Relaxed structures from a DFT study of gaseous HNO3; name: nitric acid

They can include metastable forms and fragments. An ion may have rearranged or come apart. Learned potentials proposed many of the starting structures.

The neutral form of the molecule with SMILES O[N+]([O-])=O (1 H, 1 N and 3 O atoms, singlet), relaxed in ωB97X-D3(BJ):
5
pbc="F F F"
O 0.885 -0.371 0.309
N -0.433 -0.077 -0.008
O -0.609 0.956 -0.602
O -1.217 -0.893 0.354
H 1.374 0.385 -0.053

The cation of the molecule with SMILES O[N+]([O-])=O (1 H, 1 N and 3 O atoms, charge +1, doublet), relaxed in ωB97X-D3(BJ):
5
pbc="F F F"
O 1.316 -0.041 0.169
N -1.19 0.039 -0.155
O -1.107 1.011 -0.686
O -1.303 -0.932 0.371
H 2.283 -0.078 0.301

The anion of the molecule with SMILES O[N+]([O-])=O (1 H, 1 N and 3 O atoms, charge -1, doublet), relaxed in ωB97X-D3(BJ):
5
pbc="F F F"
O 1.217 -0.78 -0.389
N -0.517 0.103 0.394
O -0.735 1.2 -0.114
O -1.409 -0.65 0.738
H 1.445 0.126 -0.629
